Relaxed point defects in Sr2Ti6O11N2 (C2/m)

Each is one defect in a periodic cell, named by the atoms that it adds and removes. Nearby atoms may have rearranged, and its site needn't be the most stable one. Unless it was free, the lattice is the bulk crystal's, which may come from another functional.

Sr in place of one O atom (N10O54Sr11Ti30, charge +3, atomic moments summing to 0.6 μB), loosely relaxed in r2SCAN:
105
Lattice="6.0362 1.9275 9.1119 1.3809 7.7102 -9.0399 -7.417 9.6377 -0.0719" pbc="T T T"
O -1.204 11.553 -8.262
O -4.238 15.427 -8.121
Sr 0.249 9.657 -7.039
Ti -2.473 11.57 -6.919
N -2.878 13.515 -6.841
O 1.816 7.719 -6.4
O -1.073 7.704 -5.618
O -1.068 11.542 -5.621
Ti 3.14 7.713 -5.176
O -3.732 11.58 -5.186
Ti -4.2 13.512 -5.221
O -3.671 15.459 -5.156
Ti -1.884 7.712 -3.922
O -2.367 9.629 -3.933
Ti -1.875 11.515 -3.915
O -2.314 13.458 -3.946
Ti -1.899 15.283 -3.907
O -5 13.535 -3.512
O 2.46 7.71 -3.439
O 2.416 11.539 -3.442
O -0.485 15.612 -2.788
O -0.523 3.87 -2.682
O -0.546 7.709 -2.677
O -0.545 11.542 -2.675
N -3.188 7.704 -2.253
N -3.202 11.57 -2.276
N -3.14 15.463 -2.327
Ti -3.641 9.619 -2.2
N 4.259 9.596 -2.247
Ti -3.61 13.503 -2.202
Sr 1.043 5.775 -2.052
Sr 1.073 9.635 -2.108
Sr -6.429 11.529 -2.051
Ti 3.822 11.578 -2.144
Ti 3.794 7.706 -2.014
Sr 1.006 13.529 -2.022
O -1.797 13.518 -1.098
O -1.823 5.769 -1.016
Ti -1.724 7.667 -0.953
O -1.849 9.645 -0.999
Ti -1.731 11.587 -0.961
O -1.891 17.348 -0.967
Ti -1.717 3.855 -0.894
O -4.89 9.664 -0.859
Ti -1.714 15.424 -0.857
O 2.541 3.906 -0.802
O 2.453 7.681 -0.8
Ti 5.678 9.644 -0.777
O 2.529 11.567 -0.819
O -0.026 3.803 -0.004
O -0.056 7.717 0.045
O -0.033 11.585 0.021
O -0.021 15.436 -0.02
O -2.588 7.694 0.782
Ti -5.757 9.688 0.849
O -2.572 11.622 0.777
Ti 1.679 11.554 0.829
O -2.589 15.371 0.781
Ti 1.658 3.855 0.866
Ti 1.637 7.7 0.896
O 4.832 9.663 0.869
Ti 1.7 15.4 0.94
O 1.809 1.938 1.004
O 1.789 9.635 0.998
O 1.727 5.778 1.063
O 1.743 13.485 1.067
Sr -1.056 9.645 1.433
Sr -1.039 5.793 1.909
Sr -1.004 13.467 1.93
Sr 6.257 7.699 2.132
Ti -3.839 7.759 2.115
Ti -3.828 11.549 2.121
Ti 3.551 5.743 2.208
N 3.137 7.696 2.244
N -4.33 9.648 2.179
Ti 3.517 9.639 2.199
N 3.13 11.572 2.244
N 3.137 3.831 2.275
O 0.475 3.827 2.673
O 0.464 7.827 2.739
O 0.504 15.45 2.67
O 0.442 11.434 2.765
O 4.967 5.794 3.49
O -2.434 7.992 3.466
O -2.435 11.305 3.463
Ti 1.813 3.835 3.867
O 2.298 5.765 3.918
Ti 1.901 7.672 3.862
O 2.326 9.637 3.918
Ti 1.878 11.598 3.864
O 2.361 1.893 3.959
Sr -0.666 9.651 4.52
Ti 4.124 2.062 5.209
O 3.726 3.889 5.181
Ti 4.179 5.824 5.22
O 3.666 7.715 5.171
O 0.994 7.804 5.58
O 1 11.463 5.585
O -1.875 11.364 6.243
N 2.847 5.784 6.834
Ti 2.386 7.715 6.892
Sr -0.399 9.635 7.611
O 4.215 3.836 8.028
O 1.149 7.66 8.259
O -1.406 11.565 8.982

Sr in place of one N atom (N9O55Sr11Ti30, charge +3), relaxed in r2SCAN:
105
Lattice="6.0362 1.9275 9.1119 1.3809 7.7102 -9.0399 -7.417 9.6377 -0.0719" pbc="T T T"
O -1.189 11.533 -8.254
O -4.163 15.474 -8.097
Sr 0.244 9.656 -6.973
Ti -2.47 11.564 -6.927
N -2.84 13.523 -6.87
O 1.918 7.723 -6.399
O -1.069 7.705 -5.615
O -1.061 11.548 -5.621
O -3.722 11.588 -5.2
Ti -4.192 13.523 -5.215
O -3.719 15.466 -5.241
Ti 3.139 7.714 -5.04
O -2.349 13.513 -3.964
Ti -1.892 7.709 -3.916
O -2.37 9.64 -3.938
Ti -1.877 11.562 -3.918
Ti -1.933 15.417 -3.901
O -2.477 17.349 -3.92
O 2.4 11.539 -3.464
O -5.016 13.517 -3.528
O 2.312 7.705 -3.408
O -0.5 15.588 -2.797
O -0.53 3.865 -2.685
O -0.56 7.695 -2.677
O -0.542 11.575 -2.688
N -3.192 11.567 -2.283
N -3.187 15.414 -2.256
N -3.195 7.704 -2.249
Ti -3.632 9.624 -2.209
N 4.207 9.64 -2.176
Sr -6.413 11.543 -2.153
Ti 3.814 11.589 -2.168
Ti -3.61 13.495 -2.204
Ti 3.848 7.696 -2.101
Sr 1.052 9.637 -2.093
Sr 1.036 5.778 -2.025
Sr 0.988 13.535 -2.025
O -1.796 13.509 -1.059
O -1.829 5.769 -0.985
Ti -1.732 7.67 -0.951
O -1.792 9.643 -1.044
Ti -1.735 11.58 -0.959
O -1.894 17.349 -1.008
Ti -1.709 3.846 -0.889
O -4.88 9.684 -0.856
O 2.525 3.833 -0.812
O 2.496 7.682 -0.818
Ti 5.628 9.66 -0.789
O 2.508 11.601 -0.835
Ti -1.728 15.426 -0.843
O -0.012 3.77 -0.002
O -0.041 7.677 0.045
O -0.034 11.602 0.031
O -0.01 15.481 -0.029
O -0.033 19.215 -0.035
Ti 1.68 7.69 0.831
O -2.609 7.802 0.762
Ti -5.838 9.685 0.807
O -2.592 11.517 0.762
Ti 1.688 11.56 0.815
O -2.562 15.394 0.803
Ti 1.662 3.841 0.863
O 4.844 9.666 0.882
Ti 1.696 15.404 0.94
O 1.761 5.755 1.035
O 1.785 9.635 0.979
O 1.891 1.885 1.078
O 1.753 13.497 1.066
Sr -0.989 9.636 1.411
Sr -1.043 5.81 1.917
Sr -1.013 13.454 1.934
Ti -3.863 7.712 2.104
Ti -3.841 11.605 2.123
Ti 3.56 5.762 2.212
N 3.135 7.698 2.236
Sr 6.282 7.718 2.158
Ti 3.516 9.635 2.203
N 3.132 11.57 2.237
N 3.185 3.83 2.257
O 0.52 15.45 2.649
O 0.5 3.831 2.652
O 0.445 7.824 2.765
O 0.444 11.439 2.773
O -2.465 7.997 3.428
O -2.45 11.31 3.444
O 4.972 5.795 3.499
O 2.324 1.883 3.879
Ti 1.828 3.831 3.871
O 2.306 5.762 3.906
Ti 1.885 7.673 3.859
O 2.328 9.636 3.913
Ti 1.885 11.601 3.865
Sr -0.7 9.645 4.494
Ti 4.091 1.934 5.219
O 3.688 3.841 5.166
Ti 4.168 5.796 5.218
O 3.66 7.707 5.177
O 0.989 7.81 5.584
O 0.994 11.469 5.585
O -1.897 11.405 6.259
N 2.853 5.786 6.837
Ti 2.39 7.711 6.89
Sr -0.378 9.631 7.59
O 4.227 3.841 8.03
O 1.15 7.669 8.259

Sr in place of one N atom (N9O55Sr11Ti30, charge +5), loosely relaxed in r2SCAN:
105
Lattice="6.0362 1.9275 9.1119 1.3809 7.7102 -9.0399 -7.417 9.6377 -0.0719" pbc="T T T"
O -1.161 11.525 -8.249
O -4.055 15.569 -8.038
Sr 0.27 9.65 -6.932
Ti -2.425 11.514 -6.919
N -2.804 13.486 -6.879
O 2.031 7.721 -6.418
O -1.06 7.704 -5.613
O -1.057 11.525 -5.615
O -3.687 15.497 -5.272
O -3.73 11.592 -5.204
Ti -4.198 13.492 -5.188
Ti 3.115 7.707 -4.914
O -2.348 13.519 -3.966
Ti -1.899 7.716 -3.921
O -2.382 9.642 -3.935
Ti -1.883 11.556 -3.902
Ti -1.929 15.414 -3.909
O -2.536 17.346 -3.92
O 2.381 11.528 -3.478
O -5.013 13.552 -3.523
O 2.218 7.691 -3.404
O -0.517 15.598 -2.767
O -0.549 3.855 -2.684
O -0.584 7.698 -2.67
O -0.546 11.573 -2.686
N -3.193 11.58 -2.282
N -3.218 7.705 -2.233
Ti -3.63 9.632 -2.204
N 4.166 9.636 -2.174
Sr -6.406 11.55 -2.234
Ti -3.597 13.498 -2.188
N -3.179 15.416 -2.242
Sr 1.023 9.635 -2.073
Ti 3.806 11.592 -2.147
Sr 1.011 13.503 -2.142
Sr 1.003 5.779 -2.037
Ti 3.862 7.682 -2.025
O -1.778 13.518 -1.053
O -1.808 5.761 -0.988
O -1.809 9.643 -1.042
O -1.936 17.357 -0.997
Ti -1.72 3.851 -0.909
Ti -1.742 7.667 -0.948
O -4.9 9.712 -0.875
Ti -1.731 11.57 -0.944
O -4.883 13.455 -0.874
Ti -1.706 15.414 -0.866
O 2.474 7.657 -0.821
Ti 5.589 9.671 -0.835
O 2.484 11.631 -0.847
O 0.006 3.676 -0.01
O -0.046 7.679 0.045
O -0.04 11.588 0.037
O 0.005 15.62 0.014
Ti -5.93 9.69 0.744
Ti 1.635 3.849 0.834
Ti 1.658 7.689 0.833
O -2.597 7.787 0.774
O -2.586 11.524 0.772
Ti 1.677 11.537 0.804
O -2.539 15.401 0.8
O 4.872 9.665 0.881
Ti 1.66 15.339 0.898
O 1.744 5.737 1.038
O 1.794 9.632 0.954
O 1.972 1.839 1.137
O 1.716 13.506 1.077
Sr -0.99 9.628 1.403
Sr -1.002 5.8 1.927
Sr -0.988 13.444 1.971
Ti -3.847 7.553 2.104
Ti -3.83 11.745 2.127
Ti 3.595 5.812 2.195
N 3.131 7.704 2.228
Sr 6.318 7.7 2.18
Ti 3.544 9.637 2.186
N 3.129 11.566 2.223
N 3.234 3.865 2.26
O 0.524 3.824 2.647
O 0.451 7.834 2.748
O 0.541 15.449 2.664
O 0.443 11.42 2.771
O -2.465 8.001 3.432
O 4.974 5.82 3.503
O -2.448 11.323 3.454
O 2.353 1.851 3.852
Ti 1.818 3.865 3.898
O 2.295 5.766 3.901
Ti 1.881 7.691 3.856
O 2.333 9.638 3.909
Ti 1.88 11.59 3.866
Sr -0.716 9.672 4.482
Ti 4.075 1.938 5.205
O 3.664 3.837 5.16
Ti 4.155 5.797 5.213
O 3.646 7.706 5.181
O 0.978 7.812 5.587
O 0.984 11.469 5.577
O -1.941 11.399 6.285
N 2.837 5.789 6.841
Ti 2.393 7.717 6.873
Sr -0.316 9.622 7.542
O 4.174 3.84 8.013
O 1.147 7.67 8.27
O -1.416 11.54 8.973

Sr in place of one N atom (N9O55Sr11Ti30, charge +4, atomic moments summing to 0.6 μB), loosely relaxed in r2SCAN:
105
Lattice="6.0362 1.9275 9.1119 1.3809 7.7102 -9.0399 -7.417 9.6377 -0.0719" pbc="T T T"
O -1.18 11.529 -8.255
O -4.137 15.495 -8.074
Sr 0.247 9.654 -6.945
Ti -2.452 11.545 -6.926
N -2.827 13.518 -6.874
O 1.965 7.719 -6.401
O -1.063 7.704 -5.613
O -1.06 11.539 -5.618
O -3.727 11.589 -5.2
Ti -4.201 13.51 -5.2
O -3.713 15.472 -5.248
Ti 3.135 7.709 -4.978
O -2.355 13.515 -3.964
Ti -1.896 7.712 -3.916
O -2.376 9.641 -3.937
Ti -1.879 11.558 -3.914
Ti -1.931 15.415 -3.908
O -2.509 17.347 -3.924
O 2.393 11.526 -3.468
O -5.022 13.532 -3.526
O 2.274 7.701 -3.408
O -0.504 15.595 -2.795
O -0.538 3.861 -2.684
O -0.567 7.694 -2.674
O -0.544 11.578 -2.689
N -3.195 11.573 -2.282
N -3.201 7.706 -2.245
Ti -3.632 9.626 -2.206
N 4.199 9.641 -2.165
Sr -6.41 11.543 -2.197
Ti 3.811 11.593 -2.162
Ti -3.607 13.495 -2.199
N -3.186 15.418 -2.25
Ti 3.864 7.693 -2.064
Sr 1.041 9.638 -2.09
Sr 0.991 13.526 -2.061
Sr 1.022 5.776 -2.022
O -1.795 13.512 -1.065
O -1.831 5.766 -0.991
Ti -1.73 7.669 -0.955
O -1.79 9.641 -1.042
Ti -1.732 11.572 -0.961
O -1.898 17.352 -1.009
Ti -1.716 3.848 -0.9
O -4.88 9.689 -0.853
Ti -1.723 15.418 -0.851
O 2.526 3.825 -0.809
O 2.492 7.677 -0.818
Ti 5.616 9.669 -0.8
O 2.501 11.609 -0.838
O -0.008 3.763 -0.003
O -0.036 11.613 0.035
O -0.003 15.509 -0.026
O -0.044 7.66 0.052
Ti 1.648 3.845 0.844
Ti 1.672 7.692 0.833
O -2.61 7.795 0.76
Ti -5.871 9.682 0.793
O -2.591 11.524 0.759
Ti 1.683 11.55 0.81
O -2.55 15.4 0.8
O 4.86 9.662 0.883
Ti 1.68 15.382 0.919
O 1.763 5.748 1.041
O 1.785 9.633 0.973
O 1.913 1.874 1.103
O 1.749 13.504 1.071
Sr -0.993 9.634 1.407
Sr -1.017 5.802 1.909
Sr -0.999 13.45 1.937
Ti -3.861 7.653 2.097
Ti -3.843 11.658 2.115
Ti 3.573 5.782 2.203
N 3.134 7.699 2.234
Sr 6.289 7.71 2.191
Ti 3.525 9.635 2.202
N 3.131 11.568 2.232
N 3.208 3.837 2.257
O 0.512 3.829 2.651
O 0.527 15.443 2.65
O 0.446 7.828 2.761
O 0.442 11.435 2.773
O -2.469 7.999 3.425
O -2.454 11.312 3.444
O 4.972 5.807 3.5
O 2.334 1.873 3.871
Ti 1.824 3.842 3.885
O 2.302 5.763 3.902
Ti 1.88 7.679 3.863
O 2.334 9.638 3.911
Ti 1.88 11.596 3.867
Sr -0.705 9.647 4.482
Ti -3.326 11.572 5.139
O 3.681 3.838 5.165
Ti 4.164 5.798 5.216
O 3.654 7.706 5.176
O 0.984 7.816 5.587
O 0.989 11.471 5.587
O -1.908 11.4 6.263
N 2.843 5.787 6.837
Ti 2.394 7.715 6.887
Sr -0.359 9.627 7.574
O 4.213 3.842 8.024
O 1.151 7.672 8.262
O -1.394 11.538 8.995

Sr in place of one Ti atom (N10O55Sr11Ti29, charge -2), relaxed in r2SCAN:
105
Lattice="6.0362 1.9275 9.1119 1.3809 7.7102 -9.0399 -7.417 9.6377 -0.0719" pbc="T T T"
O -1.177 11.583 -8.262
O -4.225 15.397 -8.183
Sr 0.259 9.706 -7.185
O 1.587 7.67 -6.935
Ti -2.458 11.576 -6.914
N -2.846 13.477 -6.914
O -1.027 7.707 -5.605
O -1.019 11.575 -5.626
O -3.658 11.55 -5.202
Ti -4.15 13.466 -5.239
O -3.585 15.27 -5.212
Sr 2.745 7.689 -4.972
Ti -1.865 7.72 -3.89
O -2.316 9.636 -3.946
Ti -1.819 11.566 -3.887
O -2.285 13.472 -3.904
Ti -1.869 15.457 -3.906
O -2.367 17.335 -3.843
O -4.973 13.463 -3.525
O 2.419 11.597 -3.435
O 2.177 7.705 -2.771
O -0.5 3.857 -2.685
O -0.538 7.706 -2.699
O -0.475 11.555 -2.686
O -0.502 15.421 -2.68
N -3.135 11.57 -2.258
N -3.156 7.704 -2.232
Ti -3.562 9.645 -2.187
N 4.267 9.641 -2.178
Ti -3.578 13.498 -2.225
N -3.146 15.412 -2.231
Sr -6.347 11.53 -2.099
Ti 3.838 11.545 -2.147
Ti 3.818 7.711 -1.993
Sr 1.054 13.493 -1.967
Sr 0.964 5.773 -1.765
Sr 0.962 9.645 -1.771
O -1.776 5.785 -1.025
O -1.767 9.634 -1.012
O -1.774 13.483 -1.027
O -1.677 17.344 -0.961
Ti -1.703 3.852 -0.903
Ti -1.695 7.708 -0.866
O -4.79 9.647 -0.901
Ti 5.773 9.641 -0.854
Ti -1.71 11.574 -0.857
Ti -1.666 15.399 -0.907
O 2.544 3.865 -0.814
O 2.549 11.564 -0.799
O 2.924 7.715 -0.395
O 0.116 7.715 -0.136
O -0.014 3.882 0.001
O 0.003 11.552 0.009
O -0.002 15.32 0.027
O -2.447 7.687 0.841
Ti -5.82 9.629 0.811
O -2.552 11.597 0.792
O -2.567 15.394 0.782
Ti 1.698 3.842 0.884
O 4.939 9.64 0.864
Ti 1.707 11.573 0.896
Ti 1.71 15.425 0.873
O 1.787 1.943 0.988
O 1.75 5.786 1.046
Ti 1.709 7.721 0.955
O 1.781 9.65 1.045
O 1.812 13.477 1.021
Sr 6.244 7.614 1.949
Sr -1.069 5.778 2.01
N -4.255 9.627 2.038
Sr -1.088 9.669 2.026
Sr -1.074 13.483 1.96
Ti -3.858 7.756 2.14
Ti -3.902 11.517 2.129
N 3.165 3.875 2.206
Ti 3.561 5.764 2.193
Ti 3.62 9.638 2.197
N 3.194 11.554 2.233
N 3.188 7.721 2.326
O 0.498 3.849 2.676
O 0.503 7.721 2.697
O 0.521 11.587 2.69
O 0.521 15.423 2.671
O -2.399 7.777 3.435
O -2.429 11.501 3.382
O 4.999 5.764 3.49
O 2.399 2.07 3.89
Ti 1.855 3.882 3.889
O 2.346 5.799 3.925
Ti 1.872 7.719 3.9
O 2.342 9.649 3.927
Ti 1.875 11.563 3.897
Ti -3.286 11.523 5.09
O 3.706 3.882 5.194
Ti 4.188 5.776 5.214
O 3.69 7.712 5.189
O 1.041 7.722 5.611
O 1.052 11.573 5.587
O -1.882 11.573 6.188
N 2.88 5.787 6.853
Ti 2.457 7.71 6.898
Sr -0.332 9.69 7.05
O 4.222 3.866 8.104
O 1.158 7.671 8.218
O -1.241 11.662 8.604

Ti in place of one O atom (N10O54Sr10Ti31, charge +2), loosely relaxed in r2SCAN:
105
Lattice="6.0362 1.9275 9.1119 1.3809 7.7102 -9.0399 -7.417 9.6377 -0.0719" pbc="T T T"
O -1.163 11.6 -8.207
O -4.156 15.427 -8.084
Sr 0.287 9.595 -6.997
Ti -2.485 11.513 -6.881
N -2.859 13.488 -6.856
O 1.884 7.679 -6.329
O -1.061 7.704 -5.622
O -1.06 11.504 -5.604
Ti 3.238 7.721 -5.163
O -3.729 11.559 -5.203
Ti -4.175 13.47 -5.244
O -3.674 15.426 -5.14
O -2.306 13.46 -3.971
Ti -1.902 7.737 -3.945
O -2.387 9.638 -3.943
Ti -1.854 11.546 -3.869
Ti -1.956 15.424 -3.892
O -2.316 17.377 -3.94
O -4.986 13.519 -3.505
O 2.422 7.727 -3.372
O 2.409 11.586 -3.422
O -0.548 7.8 -2.781
O -0.502 3.804 -2.687
O -0.494 11.568 -2.69
O -0.507 15.441 -2.663
Sr 0.836 5.846 -2.474
Ti -3.513 13.478 -2.312
N -3.176 7.71 -2.219
Ti 3.936 7.767 -2.241
Ti -3.54 9.662 -2.196
N -3.148 11.567 -2.224
N -3.196 15.425 -2.154
N 4.222 9.656 -2.121
Ti 3.853 11.565 -2.076
Sr 1.149 13.467 -2.144
Sr 1.01 9.686 -1.988
Sr -6.33 11.597 -2.03
O -1.734 17.36 -1.052
O -1.761 5.79 -1.049
O -1.83 9.641 -1.023
O -1.65 13.511 -1.011
Ti -1.42 15.433 -0.992
Ti -1.695 7.73 -0.887
O -4.867 9.657 -0.878
Ti -1.706 3.87 -0.817
O 2.599 3.922 -0.757
Ti 5.754 9.643 -0.793
Ti -1.68 11.592 -0.848
O 2.504 11.648 -0.822
Ti 3.257 5.727 -0.347
O 0.158 7.779 -0.286
O 0.02 0.021 0.024
O 0.007 3.741 -0.035
O -0.015 11.389 0.039
O -0.038 15.536 0.165
O 4.714 5.788 0.779
Ti -5.695 9.635 0.783
O -2.566 11.63 0.814
Ti 1.6 3.823 0.939
O -2.433 7.706 0.852
Ti 1.559 7.758 0.911
O 1.955 9.602 0.852
O 4.905 9.597 0.886
Ti 1.673 11.572 0.859
Ti 1.765 15.421 0.884
O 1.827 1.926 1.05
O 1.771 5.793 0.966
O 1.757 13.489 1.031
Sr 6.384 7.716 1.996
Sr -1.035 13.501 2.016
Ti -3.822 7.729 2.132
Sr -1.167 9.703 2.074
Ti -3.865 11.613 2.132
Sr -1.193 5.756 2.18
N -4.236 9.648 2.21
Ti 3.572 9.603 2.153
N 3.143 11.546 2.238
N 3.135 3.881 2.295
N 3.147 7.693 2.296
Ti 3.558 5.796 2.468
O 0.472 7.71 2.613
O 0.474 3.848 2.688
O 0.492 11.538 2.668
O 0.513 15.442 2.703
O 5.032 5.784 3.53
O -2.432 7.706 3.472
O -2.429 11.598 3.452
O 2.306 1.932 3.938
Ti 1.816 3.815 3.927
Ti 1.827 7.758 3.875
O 2.293 9.637 3.906
Ti 1.82 11.564 3.897
O 2.307 5.791 3.955
O 3.665 3.862 5.201
O 3.691 7.709 5.196
Ti -3.224 11.619 5.15
Ti 4.138 5.774 5.321
O 1.036 7.72 5.599
O 1.032 11.572 5.607
O -1.89 11.621 6.363
N 2.881 5.796 6.873
Ti 2.471 7.738 6.907
Sr -0.243 9.719 6.953
O 4.18 3.86 8.125
O 1.119 7.692 8.212

Ti in place of one O atom (N10O54Sr10Ti31, charge +4), loosely relaxed in r2SCAN:
105
Lattice="6.0362 1.9275 9.1119 1.3809 7.7102 -9.0399 -7.417 9.6377 -0.0719" pbc="T T T"
O -1.12 11.578 -8.186
O -4.154 15.436 -8.104
Sr 0.238 9.571 -6.958
Ti -2.489 11.515 -6.902
N -2.845 13.501 -6.869
O 1.885 7.685 -6.35
O -1.063 7.686 -5.616
O -1.045 11.541 -5.594
Ti -4.16 13.478 -5.258
Ti 3.234 7.721 -5.182
O -3.699 11.565 -5.208
O -3.651 15.431 -5.161
Ti -1.886 15.431 -3.982
Ti -1.897 7.733 -3.928
O -2.366 9.644 -3.929
Ti -1.826 11.522 -3.894
O -2.325 13.496 -3.933
O -2.319 17.338 -3.919
O -4.988 13.486 -3.516
O 2.416 7.728 -3.375
O 2.401 11.58 -3.427
O -0.55 7.771 -2.754
O -0.523 3.807 -2.682
O -0.504 11.554 -2.678
O -0.499 15.435 -2.696
Sr 0.862 5.814 -2.438
Ti 3.914 7.771 -2.264
Ti -3.527 13.424 -2.342
N -3.175 7.718 -2.225
Ti -3.551 9.645 -2.183
N -3.156 11.575 -2.242
N 4.207 9.636 -2.122
Sr -6.353 11.579 -2.058
Ti 3.846 11.56 -2.055
Sr 1.154 13.457 -2.139
N -3.201 15.409 -2.121
Sr 1.015 9.673 -1.988
O -1.709 17.348 -1.06
O -1.819 5.791 -1.026
O -1.846 9.647 -1.009
O -1.663 13.509 -1.025
Ti -1.405 15.423 -1.028
Ti -1.673 7.736 -0.885
O -4.878 9.668 -0.881
Ti -1.662 11.599 -0.852
Ti -1.704 3.849 -0.818
O 2.668 3.988 -0.75
Ti 5.746 9.616 -0.788
O 2.502 11.616 -0.815
Ti 3.293 5.715 -0.31
O 0.156 7.766 -0.256
O 0.048 3.783 -0.096
O 0.009 0.049 0.022
O -0.015 11.433 0.041
O -0.033 15.483 0.157
O 4.746 5.803 0.802
Ti -5.72 9.633 0.774
O -2.566 11.643 0.808
O 1.817 5.831 0.881
O -2.437 7.726 0.853
O 1.915 9.599 0.881
O 4.89 9.573 0.882
Ti 1.677 11.565 0.876
Ti 1.753 15.408 0.88
O 1.832 1.952 1.008
Ti 1.542 3.785 1.006
Ti 1.492 7.792 1.037
O 1.807 13.487 1.028
Sr 6.381 7.699 2.002
Sr -1.025 13.515 1.996
Ti -3.855 7.739 2.07
Sr -1.181 9.734 2.075
Ti -3.856 11.625 2.119
Sr -1.224 5.764 2.165
Ti 3.577 9.595 2.171
N -4.253 9.662 2.199
N 3.161 11.542 2.237
N 3.123 3.895 2.283
N 3.12 7.687 2.282
Ti 3.57 5.8 2.482
O 0.483 3.872 2.647
O 0.465 7.73 2.641
O 0.51 11.553 2.662
O 0.531 15.445 2.688
O -2.439 11.589 3.449
O 5.031 5.793 3.546
O -2.404 7.72 3.457
O 2.301 1.936 3.931
O 2.303 9.639 3.917
Ti 1.828 11.575 3.901
Ti 1.827 3.816 3.951
O 2.304 5.791 3.966
Ti 1.848 7.764 3.953
Ti -3.226 11.623 5.14
O 3.647 3.851 5.198
O 3.657 7.71 5.193
Ti 4.126 5.774 5.324
O 1.022 7.726 5.612
O 1.04 11.574 5.605
O -1.909 11.623 6.359
N 2.868 5.789 6.878
Sr -0.243 9.712 6.915
Ti 2.484 7.736 6.957
O 4.16 3.853 8.127
O 1.109 7.701 8.211

Ti in place of one O atom (N10O54Sr10Ti31, charge +6), loosely relaxed in r2SCAN:
105
Lattice="6.0362 1.9275 9.1119 1.3809 7.7102 -9.0399 -7.417 9.6377 -0.0719" pbc="T T T"
O -1.141 11.5 -8.191
O -4.142 15.437 -8.131
Ti -2.495 11.518 -6.92
N -2.822 13.51 -6.898
Sr 0.21 9.584 -6.837
O 1.87 7.69 -6.32
O -1.072 7.687 -5.624
O -1.039 11.571 -5.595
Ti -4.166 13.496 -5.306
Ti 3.227 7.743 -5.189
O -3.705 11.581 -5.222
O -3.597 15.447 -5.194
Ti -1.823 15.381 -4.135
Ti -1.87 7.731 -3.909
O -2.321 9.653 -3.935
Ti -1.82 11.528 -3.912
O -2.366 13.538 -3.928
O -2.288 17.325 -3.928
O -5.05 13.502 -3.602
O 2.476 7.725 -3.353
O 2.406 11.563 -3.428
O -0.519 7.72 -2.747
O -0.527 11.642 -2.654
O -0.597 15.344 -2.706
O -0.533 3.852 -2.592
Ti -3.616 13.358 -2.423
Ti 4.045 7.739 -2.342
N -3.174 11.571 -2.307
N -3.144 7.745 -2.23
Ti -3.557 9.638 -2.2
Sr -6.34 11.554 -2.242
Sr 0.969 5.783 -2.098
N 4.221 9.61 -2.125
Sr 1.02 9.678 -2.079
Sr 1.181 13.487 -2.083
Ti 3.863 11.558 -2.038
N -3.487 15.477 -1.834
O -1.701 17.328 -1.13
O -1.906 5.821 -0.986
O -1.768 9.687 -1.031
Ti -1.431 15.48 -1.02
Ti -1.622 7.756 -0.897
O -4.87 9.73 -0.88
Ti -1.682 11.6 -0.859
O -4.914 13.329 -0.879
O -2.125 13.579 -0.897
Ti -1.708 3.865 -0.813
Ti 5.752 9.644 -0.765
O 2.506 11.535 -0.819
O 0.216 7.682 -0.273
Ti 3.569 5.07 -0.086
O -0.03 4.189 0.013
O -0.042 11.745 0.016
O 0.004 15.279 0.023
O 0 19.154 0.007
O 2.077 5.92 0.656
Ti -5.745 9.646 0.748
O -2.426 7.791 0.823
O -2.598 11.553 0.792
O 1.841 9.577 0.908
O 4.866 9.562 0.864
Ti 1.672 11.554 0.874
Ti 1.757 15.394 0.864
Ti 1.442 3.734 1.018
O 4.905 5.885 0.964
O 1.883 13.484 1.004
O 1.629 1.935 1.09
Ti 1.489 7.745 1.118
Ti -3.879 7.766 1.976
Sr -0.983 13.516 1.958
N 3.152 3.967 2.056
Sr -1.24 5.728 2.059
Sr 6.382 7.731 2.128
Sr -1.175 9.728 2.1
Ti -3.857 11.63 2.116
Ti 3.561 9.599 2.182
N -4.267 9.684 2.177
N 3.148 11.531 2.235
N 3.115 7.704 2.298
Ti 3.637 5.87 2.512
O 0.465 7.67 2.643
O 0.518 11.547 2.645
O 0.552 15.459 2.601
O 0.493 3.908 2.703
O -2.316 7.72 3.399
O -2.441 11.63 3.413
O 5.057 5.823 3.636
O 2.341 1.975 3.916
O 2.291 9.635 3.921
Ti 1.841 11.575 3.878
Ti 1.834 3.866 3.986
O 2.336 5.781 3.981
Ti 1.85 7.767 4.016
Ti -3.208 11.672 5.122
O 3.666 3.876 5.209
O 3.619 7.722 5.201
Ti 4.15 5.81 5.358
O 0.985 7.735 5.615
O 1.058 11.562 5.601
O -1.895 11.619 6.327
N 2.846 5.791 6.909
Sr -0.274 9.701 6.916
Ti 2.496 7.758 6.993
O 4.22 3.848 8.119
O 1.113 7.756 8.201
